Relaxed structures: R-3 MgTiO3(10-14) on R3m GeTe(11-20)

2 cells of MgTiO3(10-14) on 3 of GeTe(11-20), with [20-2-1] along [1-102]; the film is strained by +3.5% and +0.3% in the plane and −1.1% along its normal. The learned potential PET-MAD placed the film on the substrate, for up to three pairs of terminations. DFT then relaxed up to 6 Å on each side of the interface, with the rest of the substrate held and the rest of the film rigid, and the same atoms of each slab alone.

The interface (33 Ge, 28 Mg, 84 O, 33 Te and 28 Ti atoms), relaxed in r2SCAN+rVV10:
206
Lattice="4.6005 6.0019 0 -8.358 6.0019 0 0 0 56" pbc="T T F"
Te -0.215 2.761 7.426
Te -4.253 8.762 7.426
Te 0.066 8.762 7.426
Ge -4.338 6.07 7.695
Ge -0.019 6.07 7.695
Ge 4.301 6.07 7.695
Ge -2.24 2.937 9.306
Ge 2.08 2.937 9.306
Ge -1.959 8.939 9.306
Te -6.555 5.783 9.499
Te -2.236 5.783 9.499
Te 2.084 5.783 9.499
Te -0.178 2.795 11.692
Te -4.216 8.796 11.692
Te 0.103 8.796 11.692
Ge -0.087 0.078 11.771
Ge -4.125 6.08 11.771
Ge 0.194 6.08 11.771
Ge -2.038 2.988 13.756
Ge 2.281 2.988 13.756
Te -6.506 5.795 13.756
Te -2.186 5.795 13.756
Te 2.133 5.795 13.756
Ge -1.757 8.99 13.756
Te -0.167 2.794 15.844
Ge -4.057 5.989 15.844
Ge 0.262 5.989 15.844
Ge 4.582 5.989 15.844
Te -4.206 8.796 15.844
Te 0.114 8.796 15.844
Ge -2.038 2.988 17.933
Ge 2.281 2.988 17.933
Te -6.506 5.795 17.933
Te -2.186 5.795 17.933
Te 2.133 5.795 17.933
Ge -1.757 8.99 17.933
Te -0.167 2.794 20.021
Ge -4.057 5.989 20.021
Ge 0.262 5.989 20.021
Ge 4.582 5.989 20.021
Te -4.206 8.796 20.021
Te 0.114 8.796 20.021
Ge -2.038 2.988 22.109
Ge 2.281 2.988 22.109
Te -6.506 5.795 22.109
Te -2.186 5.795 22.109
Te 2.133 5.795 22.109
Ge -1.757 8.99 22.109
Ge -0.096 0.083 24.074
Te -0.167 2.796 24.134
Ge -4.096 6.068 24.141
Ge 0.233 6.075 24.148
Te -4.217 8.811 24.167
Te 0.105 8.787 24.207
Te -6.56 5.806 26.328
Te -2.293 5.824 26.303
Ge -2.237 3.03 26.448
Ge 2.035 3.002 26.381
Ge -1.988 8.958 26.375
Te 2.182 5.829 26.505
Ge -4.311 6.12 28.123
Ge -0.185 0.152 28.195
Te -4.372 8.749 28.218
Te 0.121 8.955 28.197
Te -0.119 2.817 28.358
Ge 0.346 6.333 28.659
O 1.545 6.811 30.052
O -2.566 9.902 30.176
O -6.324 6.515 30.844
O -1.051 7.393 30.848
O -2.204 3.564 30.896
O 3.164 4.412 30.879
Mg -5.541 8.45 31.121
Ti 0.946 8.513 31.109
Ti -3.175 11.436 31.097
Mg -1.364 5.469 31.259
Mg -0.414 2.757 31.549
Ti 2.142 5.712 31.499
Ti -2.108 8.734 31.472
Mg -4.603 5.761 31.628
O -0.757 0.775 31.736
O -4.906 3.766 31.791
O 0.426 4.748 31.758
O -3.774 7.74 31.774
O 1.34 7.486 32.576
O -2.829 10.484 32.626
O 1.478 2.543 32.686
O -2.726 5.556 32.725
O -1.047 3.231 33.491
O 2.415 5.205 33.468
O -5.233 6.214 33.523
O -1.764 8.197 33.484
Ti 0.803 4.263 33.738
Mg -1.497 1.242 33.77
Mg -5.687 4.221 33.795
Ti -3.364 7.279 33.762
Ti -2.234 4.51 34.199
Ti -6.413 7.515 34.176
Mg 0.087 7.522 34.18
Mg -4.104 10.528 34.192
O 0.345 0.581 34.499
O -3.827 3.571 34.505
O -0.365 5.541 34.459
O -4.548 8.546 34.47
O 1.276 3.205 35.206
O -2.894 6.201 35.224
O 1.883 7.312 35.41
O -2.303 10.314 35.42
O -1.8 3.958 36.148
O 3.519 4.973 36.137
O -5.979 6.959 36.148
O -0.66 7.974 36.137
Ti -3.393 3 36.445
Ti -7.572 6.001 36.445
Mg -1.093 5.992 36.448
Mg -5.272 8.993 36.448
Mg 0.055 3.256 36.866
Ti 2.355 6.249 36.867
Mg -4.125 6.258 36.866
Ti -1.824 9.25 36.867
O -0.381 1.275 37.175
O -4.56 4.276 37.175
O 0.761 5.292 37.165
O -3.418 8.293 37.165
O 1.668 7.937 37.912
O -2.511 10.938 37.912
O 1.859 3.044 38.078
O -2.32 6.045 38.078
O -0.695 3.701 38.814
O 2.765 5.688 38.825
O -4.874 6.702 38.814
O -1.414 8.689 38.825
Mg -1.129 1.719 39.125
Mg -5.308 4.72 39.125
Ti 1.172 4.73 39.123
Ti -3.007 7.731 39.123
Ti -1.859 4.978 39.545
Ti -6.038 7.979 39.545
Mg 0.441 7.987 39.543
Mg -3.738 10.988 39.543
O 0.726 1.02 39.842
O -3.453 4.021 39.842
O 0.005 6.006 39.852
O -4.174 9.007 39.852
O 1.633 3.664 40.59
O -2.546 6.665 40.59
O -2.355 1.773 40.755
O -6.534 4.774 40.755
O -1.449 4.416 41.502
O 3.87 5.431 41.492
O -5.628 7.417 41.502
O -0.308 8.432 41.492
Ti -3.042 3.458 41.8
Ti -7.221 6.459 41.8
Mg -0.742 6.45 41.802
Mg -4.921 9.451 41.802
Mg 0.406 3.715 42.221
Mg -3.773 6.716 42.221
Ti 2.707 6.708 42.222
Ti -1.472 9.709 42.222
O -0.03 1.734 42.529
O -4.209 4.735 42.529
O 1.112 5.75 42.52
O -3.067 8.751 42.52
O -2.581 2.393 43.267
O -6.76 5.394 43.267
O 2.198 3.501 43.447
O -1.981 6.502 43.447
O -0.333 4.168 44.212
O 3.139 6.137 44.163
O -4.512 7.169 44.212
O -1.04 9.138 44.163
Mg -0.783 2.185 44.475
Mg -4.962 5.186 44.475
Ti 1.537 5.208 44.466
Ti -2.642 8.209 44.466
Ti -1.536 5.43 44.923
Ti -5.715 8.431 44.923
Mg 0.813 8.511 44.899
Mg -3.366 11.512 44.899
O 0.37 6.499 45.141
O -3.809 9.5 45.141
O 1.055 1.516 45.213
O -3.124 4.517 45.213
O 2.027 4.162 45.951
O -2.152 7.163 45.951
O -2.046 2.22 46.063
O -6.225 5.221 46.063
O -1.11 4.995 46.917
O -5.289 7.996 46.917
O 4.229 5.941 46.971
Mg -0.249 6.949 47.011
O 0.05 8.942 46.971
Mg -4.428 9.95 47.011
Ti -2.792 3.963 47.278
Ti -6.971 6.964 47.278
Mg 0.65 4.225 47.413
Mg -3.529 7.226 47.413
Ti -1.689 1.286 47.573
Ti -5.869 4.287 47.573
O 1.457 6.169 47.842
O -2.722 9.17 47.842
O 0.351 2.298 47.9
O -3.828 5.299 47.9
O -2.226 2.804 48.548
O -6.405 5.805 48.548

The strained slab of R-3 MgTiO3(10-14) alone (28 Mg, 84 O and 28 Ti atoms), relaxed in r2SCAN+rVV10:
140
Lattice="4.6005 6.0019 0 -8.358 6.0019 0 0 0 32" pbc="T T F"
O 1.554 6.921 6.789
O -2.625 9.922 6.789
O 3.161 4.426 7.432
O -1.018 7.427 7.432
O -2.122 3.555 7.498
O -6.301 6.556 7.497
Ti 1.029 8.443 7.763
Ti -3.15 11.443 7.763
Mg -1.31 5.508 7.917
Mg -5.489 8.508 7.917
Ti 2.137 5.767 8.056
Ti -2.042 8.768 8.056
Mg -0.419 2.778 8.318
Mg -4.598 5.779 8.318
O -0.716 0.784 8.369
O -4.895 3.785 8.369
O 0.445 4.742 8.42
O -3.734 7.742 8.42
O 1.384 7.512 9.275
O -2.795 10.512 9.275
O 1.491 2.564 9.377
O -2.688 5.564 9.377
O 2.467 5.215 10.113
O -1.712 8.216 10.113
O -1.031 3.226 10.191
O -5.21 6.227 10.191
Mg -1.477 1.221 10.444
Mg -5.656 4.222 10.444
Ti 0.872 4.302 10.402
Ti -3.307 7.303 10.402
Ti -2.2 4.524 10.864
Ti -6.379 7.525 10.864
Mg 0.115 7.543 10.857
Mg -4.064 10.544 10.857
O -0.326 5.56 11.117
O -4.505 8.561 11.116
O 0.378 0.592 11.167
O -3.801 3.593 11.167
O 1.32 3.228 11.877
O -2.859 6.229 11.877
O 1.908 7.328 12.079
O -2.271 10.329 12.079
O -1.771 3.978 12.812
O 3.549 4.993 12.802
O -5.95 6.979 12.812
O -0.63 7.994 12.802
Ti -3.364 3.02 13.11
Ti -7.543 6.021 13.11
Mg -1.064 6.012 13.112
Mg -5.243 9.013 13.112
Mg 0.084 3.277 13.53
Mg -4.095 6.278 13.53
Ti 2.385 6.269 13.532
Ti -1.794 9.27 13.532
O -0.352 1.296 13.839
O -4.531 4.296 13.839
O 0.79 5.312 13.829
O -3.389 8.313 13.829
O 1.697 7.957 14.577
O -2.482 10.958 14.577
O 1.889 3.064 14.743
O -2.29 6.065 14.743
O -0.665 3.721 15.479
O 2.795 5.708 15.49
O -4.844 6.723 15.479
O -1.384 8.709 15.49
Mg -1.099 1.74 15.79
Mg -5.278 4.74 15.79
Ti 1.202 4.75 15.787
Ti -2.977 7.751 15.787
Ti -1.829 4.998 16.209
Ti -6.008 7.999 16.209
Mg 0.471 8.007 16.208
Mg -3.708 11.008 16.208
O 0.756 1.04 16.507
O -3.423 4.041 16.507
O 0.035 6.026 16.517
O -4.144 9.027 16.517
O 1.662 3.685 17.255
O -2.517 6.686 17.255
O -2.325 1.793 17.42
O -6.504 4.794 17.42
O -1.419 4.436 18.167
O 3.9 5.451 18.156
O -5.598 7.438 18.167
O -0.279 8.452 18.156
Ti -3.012 3.478 18.465
Ti -7.191 6.479 18.465
Mg -0.713 6.47 18.467
Mg -4.892 9.471 18.467
Mg 0.435 3.735 18.885
Mg -3.743 6.736 18.885
Ti 2.736 6.728 18.887
Ti -1.443 9.729 18.887
O 0 1.754 19.194
O -4.179 4.755 19.194
O 1.142 5.771 19.184
O -3.037 8.771 19.184
O -2.552 2.413 19.932
O -6.731 5.414 19.932
O 2.228 3.521 20.112
O -1.951 6.522 20.112
O 3.169 6.157 20.827
O -1.01 9.159 20.827
O -0.304 4.188 20.877
O -4.483 7.189 20.877
Mg -0.753 2.205 21.14
Mg -4.932 5.206 21.14
Ti 1.566 5.228 21.131
Ti -2.612 8.229 21.131
Ti -1.507 5.45 21.588
Ti -5.686 8.451 21.588
Mg 0.842 8.531 21.564
Mg -3.337 11.532 21.564
O 0.4 6.519 21.806
O -3.779 9.52 21.806
O 1.085 1.536 21.878
O -3.095 4.537 21.878
O 2.057 4.182 22.616
O -2.122 7.183 22.616
O -2.017 2.24 22.728
O -6.196 5.241 22.728
O -1.081 5.015 23.582
O 4.259 5.961 23.636
O -5.26 8.016 23.582
O 0.08 8.962 23.636
Mg -0.22 6.969 23.676
Mg -4.399 9.97 23.676
Ti -2.763 3.983 23.943
Ti -6.942 6.984 23.943
Mg 0.68 4.245 24.078
Mg -3.499 7.247 24.078
Ti -1.66 1.306 24.237
Ti -5.839 4.308 24.237
O 1.486 6.189 24.507
O -2.693 9.19 24.507
O 0.38 2.318 24.565
O -3.799 5.319 24.565
O -2.196 2.824 25.212
O -6.375 5.825 25.212
